Relaxed structures from a DFT study of C2H2 adsorbed on Rh(111) precovered with 4.0 CH3C per nm²

They can include metastable forms and reference structures, such as a clean host or a free molecule. Learned potentials proposed many of the starting structures, and made any amorphous part.

A slab (C10H14Rh64), relaxed in rev-vdW-DF2 with the first 32 atoms held:
88
Lattice="10.7803 0 0 -5.3901 9.336 0 0 0 22.5" pbc="T T F"
Rh 0 1.556 6
Rh 2.695 1.556 6
Rh 5.39 1.556 6
Rh 8.085 1.556 6
Rh -1.347 3.89 6
Rh 1.347 3.89 6
Rh 4.043 3.89 6
Rh 6.738 3.89 6
Rh -2.695 6.224 6
Rh 0 6.224 6
Rh 2.695 6.224 6
Rh 5.39 6.224 6
Rh -4.043 8.558 6
Rh -1.348 8.558 6
Rh 1.348 8.558 6
Rh 4.043 8.558 6
Rh 1.347 0.778 8.2
Rh 4.043 0.778 8.2
Rh 6.738 0.778 8.2
Rh 9.433 0.778 8.2
Rh 0 3.112 8.2
Rh 2.695 3.112 8.2
Rh 5.39 3.112 8.2
Rh 8.085 3.112 8.2
Rh -1.347 5.446 8.2
Rh 1.347 5.446 8.2
Rh 4.043 5.446 8.2
Rh 6.738 5.446 8.2
Rh -2.695 7.78 8.2
Rh 0 7.78 8.2
Rh 2.695 7.78 8.2
Rh 5.39 7.78 8.2
Rh -0.002 0.017 10.359
Rh 2.689 0.01 10.352
Rh 5.388 0.026 10.371
Rh 8.087 0.011 10.354
Rh -1.341 2.335 10.388
Rh 1.344 2.337 10.38
Rh 4.04 2.333 10.355
Rh 6.736 2.33 10.356
Rh -0.003 4.673 10.392
Rh 2.696 4.674 10.357
Rh 5.389 4.676 10.381
Rh 8.076 4.666 10.366
Rh -4.039 7.007 10.366
Rh -1.359 6.999 10.37
Rh 1.344 6.998 10.353
Rh 4.05 6.997 10.366
Rh 5.384 1.624 12.525
Rh -0.003 6.315 12.528
Rh 5.381 6.284 12.536
Rh 2.725 1.547 12.627
Rh -0.004 1.611 12.63
Rh 8.05 1.586 12.627
Rh 4.035 3.879 12.626
Rh 6.708 3.887 12.62
Rh -2.695 6.214 12.624
Rh 2.689 6.229 12.61
Rh -1.327 8.549 12.609
Rh 1.325 8.549 12.612
Rh -4.075 8.562 12.607
Rh 4.059 8.562 12.609
Rh 1.343 3.9 12.721
Rh -1.339 3.91 12.76
C 8.075 0.009 13.815
C -2.691 9.316 13.823
C 2.764 4.723 13.881
C 0.025 3.056 13.965
C 7.25 4.985 14.206
C -2.14 5.016 14.266
H 6.568 5.296 15.01
H -1.543 5.335 15.13
C -2.68 9.267 15.315
C 2.666 9.316 15.308
C 0.016 2.945 15.448
C 2.899 4.818 15.363
H 3.815 5.372 15.629
H 1.757 0.304 15.725
H 9.008 0.361 15.716
H 3.535 0.545 15.717
H 7.232 0.601 15.698
H -2.542 8.229 15.664
H 2.529 8.284 15.67
H 0.884 2.362 15.799
H -0.905 2.451 15.798
H 2.957 3.815 15.819
H 2.037 5.352 15.801
H 0.067 3.941 15.922

A slab (C10H14Rh64), relaxed in rev-vdW-DF2 with the first 32 atoms held:
88
Lattice="10.7803 0 0 -5.3901 9.336 0 0 0 22.5" pbc="T T F"
Rh 0 1.556 6
Rh 2.695 1.556 6
Rh 5.39 1.556 6
Rh 8.085 1.556 6
Rh -1.347 3.89 6
Rh 1.347 3.89 6
Rh 4.043 3.89 6
Rh 6.738 3.89 6
Rh -2.695 6.224 6
Rh 0 6.224 6
Rh 2.695 6.224 6
Rh 5.39 6.224 6
Rh -4.043 8.558 6
Rh -1.348 8.558 6
Rh 1.348 8.558 6
Rh 4.043 8.558 6
Rh 1.347 0.778 8.2
Rh 4.043 0.778 8.2
Rh 6.738 0.778 8.2
Rh 9.433 0.778 8.2
Rh 0 3.112 8.2
Rh 2.695 3.112 8.2
Rh 5.39 3.112 8.2
Rh 8.085 3.112 8.2
Rh -1.347 5.446 8.2
Rh 1.347 5.446 8.2
Rh 4.043 5.446 8.2
Rh 6.738 5.446 8.2
Rh -2.695 7.78 8.2
Rh 0 7.78 8.2
Rh 2.695 7.78 8.2
Rh 5.39 7.78 8.2
Rh -0.001 4.662 10.35
Rh 0.009 -0.001 10.372
Rh 2.69 0.008 10.352
Rh 1.341 2.325 10.377
Rh 4.051 2.333 10.355
Rh 6.732 2.33 10.35
Rh 9.432 2.331 10.365
Rh -2.689 4.66 10.371
Rh 2.694 4.661 10.38
Rh 5.369 4.665 10.367
Rh -4.034 7.009 10.354
Rh -1.347 7.003 10.383
Rh 1.341 7.008 10.378
Rh 4.034 7.009 10.351
Rh 0.006 9.333 10.379
Rh 2.684 9.33 10.359
Rh 4.012 3.879 12.526
Rh -2.773 6.196 12.533
Rh 8.071 1.545 12.606
Rh -0.043 1.589 12.587
Rh 2.725 1.573 12.626
Rh 5.378 1.592 12.62
Rh -1.398 3.94 12.604
Rh 1.41 3.919 12.631
Rh 6.717 3.939 12.62
Rh 2.724 6.228 12.621
Rh 5.415 6.246 12.612
Rh 1.302 8.54 12.632
Rh -4.041 8.58 12.609
Rh 4.04 8.624 12.611
Rh -0.009 6.229 12.7
Rh -1.351 8.553 12.719
C 6.731 2.36 13.824
C 4.063 7.044 13.821
C 2.625 0.051 13.882
C 0.03 7.793 13.945
C -0.023 3.136 14.036
C 0.01 4.551 14.102
H -0.045 2.543 14.966
H 0.02 5.045 15.082
C 6.762 2.38 15.317
C 4.094 7.056 15.314
C 2.49 0.121 15.366
C 0.11 7.774 15.431
H 1.554 0.635 15.641
H 6.85 1.355 15.716
H 5.843 2.84 15.718
H 7.628 2.963 15.675
H 3.984 6.033 15.713
H 5.051 7.47 15.675
H 3.278 7.682 15.713
H 3.333 0.676 15.811
H 1.019 7.247 15.767
H -2.923 8.444 15.804
H 0.138 8.8 15.836
H -0.767 7.263 15.865

A slab (C10H14Rh64), relaxed in rev-vdW-DF2 with the first 32 atoms held:
88
Lattice="10.7803 0 0 -5.3901 9.336 0 0 0 22.5" pbc="T T F"
Rh 0 1.556 6
Rh 2.695 1.556 6
Rh 5.39 1.556 6
Rh 8.085 1.556 6
Rh -1.347 3.89 6
Rh 1.347 3.89 6
Rh 4.043 3.89 6
Rh 6.738 3.89 6
Rh -2.695 6.224 6
Rh 0 6.224 6
Rh 2.695 6.224 6
Rh 5.39 6.224 6
Rh -4.043 8.558 6
Rh -1.348 8.558 6
Rh 1.348 8.558 6
Rh 4.043 8.558 6
Rh 1.347 0.778 8.2
Rh 4.043 0.778 8.2
Rh 6.738 0.778 8.2
Rh 9.433 0.778 8.2
Rh 0 3.112 8.2
Rh 2.695 3.112 8.2
Rh 5.39 3.112 8.2
Rh 8.085 3.112 8.2
Rh -1.347 5.446 8.2
Rh 1.347 5.446 8.2
Rh 4.043 5.446 8.2
Rh 6.738 5.446 8.2
Rh -2.695 7.78 8.2
Rh 0 7.78 8.2
Rh 2.695 7.78 8.2
Rh 5.39 7.78 8.2
Rh 8.076 4.673 10.348
Rh 5.395 0.003 10.391
Rh 10.774 0.005 10.369
Rh 1.337 2.336 10.357
Rh 4.054 2.316 10.351
Rh 6.732 2.327 10.358
Rh 9.419 2.328 10.36
Rh -0.008 4.689 10.373
Rh 2.695 4.676 10.381
Rh 5.386 4.679 10.368
Rh -4.033 6.994 10.358
Rh -1.354 6.998 10.377
Rh 1.345 7.013 10.372
Rh 4.034 6.996 10.377
Rh -2.694 9.327 10.357
Rh 2.694 9.33 10.364
Rh -0.015 1.587 12.52
Rh 5.363 1.63 12.527
Rh 1.308 3.844 12.53
Rh 2.672 1.608 12.613
Rh 8.066 1.57 12.606
Rh -1.325 3.873 12.603
Rh 4.046 3.88 12.647
Rh 6.73 3.864 12.634
Rh -2.719 6.226 12.592
Rh 0.005 6.24 12.617
Rh 5.338 6.254 12.63
Rh -4.101 8.534 12.62
Rh -1.383 8.572 12.611
Rh 4.042 8.584 12.619
Rh 1.315 8.576 12.719
Rh 2.68 6.177 12.772
C 2.648 0.029 13.812
C -2.679 4.661 13.813
C 8.14 0.076 13.868
C 4.121 5.387 13.929
C 1.325 6.239 14.277
C 0.633 7.448 14.259
H 1.327 5.519 15.107
H 0.04 7.849 15.092
C 2.652 0.035 15.307
C -2.618 4.69 15.305
C 8.23 0.144 15.355
C 4.229 5.317 15.412
H -1.651 5.103 15.641
H 1.754 0.544 15.696
H 3.542 0.566 15.688
H 9.131 0.702 15.658
H 8.057 3.673 15.72
H 5.138 4.767 15.703
H 7.357 5.323 15.716
H -2.729 8.338 15.696
H 7.344 0.651 15.774
H 3.364 4.787 15.846
H 2.894 8.466 15.788
H 4.275 6.329 15.852

A slab (C10H14Rh64), relaxed in rev-vdW-DF2 with the first 32 atoms held:
88
Lattice="10.7803 0 0 -5.3901 9.336 0 0 0 22.5" pbc="T T F"
Rh 0 1.556 6
Rh 2.695 1.556 6
Rh 5.39 1.556 6
Rh 8.085 1.556 6
Rh -1.347 3.89 6
Rh 1.347 3.89 6
Rh 4.043 3.89 6
Rh 6.738 3.89 6
Rh -2.695 6.224 6
Rh 0 6.224 6
Rh 2.695 6.224 6
Rh 5.39 6.224 6
Rh -4.043 8.558 6
Rh -1.348 8.558 6
Rh 1.348 8.558 6
Rh 4.043 8.558 6
Rh 1.347 0.778 8.2
Rh 4.043 0.778 8.2
Rh 6.738 0.778 8.2
Rh 9.433 0.778 8.2
Rh 0 3.112 8.2
Rh 2.695 3.112 8.2
Rh 5.39 3.112 8.2
Rh 8.085 3.112 8.2
Rh -1.347 5.446 8.2
Rh 1.347 5.446 8.2
Rh 4.043 5.446 8.2
Rh 6.738 5.446 8.2
Rh -2.695 7.78 8.2
Rh 0 7.78 8.2
Rh 2.695 7.78 8.2
Rh 5.39 7.78 8.2
Rh 6.74 2.326 10.348
Rh 5.383 4.677 10.35
Rh 0.005 0.003 10.365
Rh 2.692 0.016 10.374
Rh 5.382 0.004 10.351
Rh 8.084 0.008 10.387
Rh 1.349 2.329 10.374
Rh 4.048 2.329 10.364
Rh 9.427 2.329 10.367
Rh -2.699 4.675 10.382
Rh 0.002 4.672 10.351
Rh 2.696 4.663 10.372
Rh -1.336 7 10.361
Rh 1.347 7.002 10.381
Rh 4.035 7.003 10.38
Rh 6.739 6.998 10.357
Rh 2.714 1.584 12.531
Rh 8.038 1.617 12.531
Rh -2.701 6.281 12.528
Rh 5.383 1.543 12.614
Rh -1.435 3.895 12.619
Rh 1.413 3.904 12.618
Rh 4.019 3.878 12.616
Rh 6.735 3.865 12.618
Rh -0.043 6.19 12.594
Rh 5.415 6.214 12.625
Rh 2.689 6.272 12.63
Rh -1.373 8.54 12.62
Rh -4.06 8.56 12.617
Rh -0.011 1.592 12.677
Rh 1.339 8.557 12.723
Rh 4.023 8.572 12.717
C 5.383 4.65 13.831
C 0.057 0.018 13.901
C 5.297 0.032 13.884
C 0.003 4.628 14.025
C 2.677 7.734 13.959
C -0.03 3.211 14.097
H 0.013 5.225 14.953
H -0.049 2.733 15.084
C 5.398 4.622 15.324
C 0.202 0.022 15.385
C 5.16 0.135 15.366
C 2.657 7.596 15.441
H 4.243 0.691 15.625
H 1.122 0.557 15.679
H 5.523 3.589 15.687
H 4.45 5.015 15.73
H 6.232 5.231 15.713
H 6.023 0.667 15.802
H 1.778 7.016 15.767
H 3.562 7.079 15.798
H 5.66 8.328 15.771
H -0.293 8.47 15.827
H 10.12 0.516 15.867
H 2.615 8.585 15.929

A slab (C10H14Rh64), relaxed in rev-vdW-DF2 with the first 32 atoms held:
88
Lattice="10.7803 0 0 -5.3901 9.336 0 0 0 22.5" pbc="T T F"
Rh 0 1.556 6
Rh 2.695 1.556 6
Rh 5.39 1.556 6
Rh 8.085 1.556 6
Rh -1.347 3.89 6
Rh 1.347 3.89 6
Rh 4.043 3.89 6
Rh 6.738 3.89 6
Rh -2.695 6.224 6
Rh 0 6.224 6
Rh 2.695 6.224 6
Rh 5.39 6.224 6
Rh -4.043 8.558 6
Rh -1.348 8.558 6
Rh 1.348 8.558 6
Rh 4.043 8.558 6
Rh 1.347 0.778 8.2
Rh 4.043 0.778 8.2
Rh 6.738 0.778 8.2
Rh 9.433 0.778 8.2
Rh 0 3.112 8.2
Rh 2.695 3.112 8.2
Rh 5.39 3.112 8.2
Rh 8.085 3.112 8.2
Rh -1.347 5.446 8.2
Rh 1.347 5.446 8.2
Rh 4.043 5.446 8.2
Rh 6.738 5.446 8.2
Rh -2.695 7.78 8.2
Rh 0 7.78 8.2
Rh 2.695 7.78 8.2
Rh 5.39 7.78 8.2
Rh 1.354 7 10.341
Rh 0.002 0 10.359
Rh 2.694 0.023 10.393
Rh 5.384 0.001 10.354
Rh 8.084 0.012 10.372
Rh 1.346 2.338 10.374
Rh 4.042 2.336 10.385
Rh 6.737 2.325 10.352
Rh 9.425 2.318 10.35
Rh -0.008 4.666 10.367
Rh 2.702 4.667 10.375
Rh 5.388 4.668 10.359
Rh 8.079 4.677 10.372
Rh -1.345 7.001 10.373
Rh 4.047 6.994 10.361
Rh 6.723 6.999 10.358
Rh 8.085 1.61 12.517
Rh 2.637 6.259 12.537
Rh 5.428 1.531 12.617
Rh -0.036 1.565 12.627
Rh -1.372 3.884 12.632
Rh 1.346 3.891 12.619
Rh 6.729 3.856 12.624
Rh -2.672 6.232 12.645
Rh 0.008 6.179 12.629
Rh 5.39 6.214 12.596
Rh -4.016 8.518 12.611
Rh 1.361 8.521 12.605
Rh 4.005 8.521 12.607
Rh -1.373 8.556 12.627
Rh 2.685 1.559 12.653
Rh 4.033 3.884 12.72
C 0.016 9.302 13.826
C 5.366 9.288 13.803
C 5.46 4.713 13.867
C -1.331 5.436 13.883
C 1.893 2.846 14.227
C 3.277 2.805 14.264
H 1.213 2.573 15.044
H 3.89 2.509 15.123
C 0.042 9.301 15.32
C 5.363 9.268 15.298
C 5.547 4.812 15.353
C -1.303 5.421 15.374
H 6.387 5.464 15.642
H 0.911 0.355 15.696
H 4.483 0.353 15.729
H 9.904 0.516 15.692
H 6.261 0.593 15.691
H -0.337 5.031 15.736
H 5.271 8.232 15.665
H 0.19 8.278 15.702
H 5.709 3.819 15.809
H -2.106 4.777 15.772
H 4.617 5.236 15.768
H -1.442 6.438 15.778

A slab (C8H12Rh64), relaxed in rev-vdW-DF2 with the first 32 atoms held:
84
Lattice="10.7803 0 0 -5.3901 9.336 0 0 0 22.5" pbc="T T F"
Rh 0 1.556 6
Rh 2.695 1.556 6
Rh 5.39 1.556 6
Rh 8.085 1.556 6
Rh -1.347 3.89 6
Rh 1.347 3.89 6
Rh 4.043 3.89 6
Rh 6.738 3.89 6
Rh -2.695 6.224 6
Rh 0 6.224 6
Rh 2.695 6.224 6
Rh 5.39 6.224 6
Rh -4.043 8.558 6
Rh -1.348 8.558 6
Rh 1.348 8.558 6
Rh 4.043 8.558 6
Rh 1.347 0.778 8.2
Rh 4.043 0.778 8.2
Rh 6.738 0.778 8.2
Rh 9.433 0.778 8.2
Rh 0 3.112 8.2
Rh 2.695 3.112 8.2
Rh 5.39 3.112 8.2
Rh 8.085 3.112 8.2
Rh -1.347 5.446 8.2
Rh 1.347 5.446 8.2
Rh 4.043 5.446 8.2
Rh 6.738 5.446 8.2
Rh -2.695 7.78 8.2
Rh 0 7.78 8.2
Rh 2.695 7.78 8.2
Rh 5.39 7.78 8.2
Rh 8.072 4.673 10.35
Rh -0.004 0.011 10.36
Rh 2.688 0.01 10.356
Rh 5.386 0.017 10.373
Rh 8.087 0.001 10.357
Rh -1.34 2.327 10.375
Rh 1.345 2.331 10.384
Rh 4.038 2.33 10.358
Rh 6.732 2.328 10.358
Rh 0 4.669 10.378
Rh 2.695 4.673 10.354
Rh 5.38 4.676 10.373
Rh -4.042 7.008 10.365
Rh -1.347 7.004 10.356
Rh 1.352 6.995 10.36
Rh 4.039 6.998 10.37
Rh 5.385 1.605 12.525
Rh 6.753 3.89 12.54
Rh -2.688 6.187 12.526
Rh -0.037 6.295 12.541
Rh 5.425 6.251 12.54
Rh 2.724 1.543 12.624
Rh 0 1.603 12.643
Rh 8.05 1.58 12.628
Rh -1.356 3.912 12.643
Rh 4.061 3.872 12.623
Rh 2.693 6.215 12.612
Rh -4.076 8.549 12.618
Rh -1.33 8.537 12.619
Rh 1.325 8.535 12.615
Rh 4.066 8.543 12.611
Rh 1.335 3.892 12.71
C -2.695 9.316 13.826
C 2.693 9.333 13.812
C -0.071 3.117 13.919
C 2.762 4.694 13.87
C -2.696 9.309 15.319
C 2.683 9.302 15.306
C -0.186 3.102 15.403
C 2.882 4.767 15.355
H 3.81 5.29 15.639
H 1.776 0.447 15.707
H 9.016 0.373 15.708
H 3.568 0.525 15.707
H 7.233 0.563 15.7
H -1.127 2.621 15.714
H -2.654 8.276 15.701
H 2.575 8.266 15.668
H 2.908 3.755 15.794
H -0.184 4.131 15.802
H 2.026 5.313 15.788
H 0.657 2.554 15.86
